Relaxed point defects in Co2Si (Pnma)

Each is one defect in a periodic cell, named by the atoms that it adds and removes. Nearby atoms may have rearranged, and its site needn't be the most stable one. Unless it was free, the lattice is the bulk crystal's, which may come from another functional.

One interstitial S atom (Co48SSi24, net moment 36.2 μB), relaxed in r2SCAN with the lattice free:
73
Lattice="0.0319 11.1992 -0.0027 -4.897 -7.4783 -6.9698 -0.0424 14.9286 13.9982" pbc="T T T"
Co -4.734 0.95 -5.531
Co -4.735 -2.794 -5.449
Co -4.714 4.642 -5.415
Si -3.585 -0.929 -4.245
Si -3.475 2.828 -4.203
Si -3.479 6.493 -4.196
Co -4.066 0.951 -3.071
Co -4.063 -2.81 -3.047
Co -4.079 4.652 -3.028
Co -2.609 -0.929 -1.971
Co -2.612 6.469 -1.957
Co -2.632 2.864 -1.93
Si -3.896 0.942 -0.742
Si -3.919 4.642 -0.71
Si -3.975 8.391 -0.716
Co -1.577 0.894 -0.481
Co -1.591 4.668 -0.433
Co -1.75 8.357 -0.416
Co -3.28 2.782 0.449
Co -3.346 6.505 0.399
Co -3.378 10.274 0.419
Si -0.966 2.78 0.684
Si -1.039 6.529 0.742
Si -1.184 10.296 0.903
Co -4.75 4.625 1.552
Co -4.736 8.358 1.626
Co -4.724 12.161 1.563
Co -2.273 4.587 1.941
Co -2.268 8.458 1.955
Co -2.265 12.177 1.95
Si -3.129 6.506 2.606
Si -3.432 10.366 2.709
Si -3.47 14.014 2.782
Co -0.859 14.008 3.028
Co -0.894 6.546 3.069
Co -0.853 10.272 3.114
Co -4.139 4.739 3.972
Co -3.835 8.588 3.99
Co -4.023 12.162 3.974
S -4.779 6.792 4.097
Si -1.463 4.676 4.239
Si -1.468 12.149 4.219
Si -1.441 8.417 4.282
Co -2.618 14.026 5.048
Co -2.647 6.544 5.093
Co -2.616 10.331 5.103
Co -0.187 6.573 5.43
Co -0.156 13.988 5.364
Co -0.176 10.257 5.486
Si -3.916 12.142 6.31
Si -3.985 8.395 6.368
Si -3.675 15.745 6.354
Co -1.604 12.116 6.539
Co -1.472 15.882 6.548
Co -1.652 8.412 6.576
Co -3.348 10.249 7.468
Co -3.125 13.946 7.541
Co -3.161 17.766 7.512
Si -0.822 13.981 7.56
Si -1.037 10.26 7.739
Si -0.898 17.753 7.725
Co -2.347 11.96 8.925
Co -2.333 15.968 8.912
Co -2.283 19.611 9.004
Co -1.37 13.926 9.746
Co -0.824 17.742 10.071
Co -0.833 21.468 10.087
Si -1.687 15.977 11.168
Si -1.619 12.05 11.26
Si -1.408 19.602 11.26
Co -0.189 17.727 12.45
Co -0.172 21.505 12.514
Co -0.162 24.89 12.959
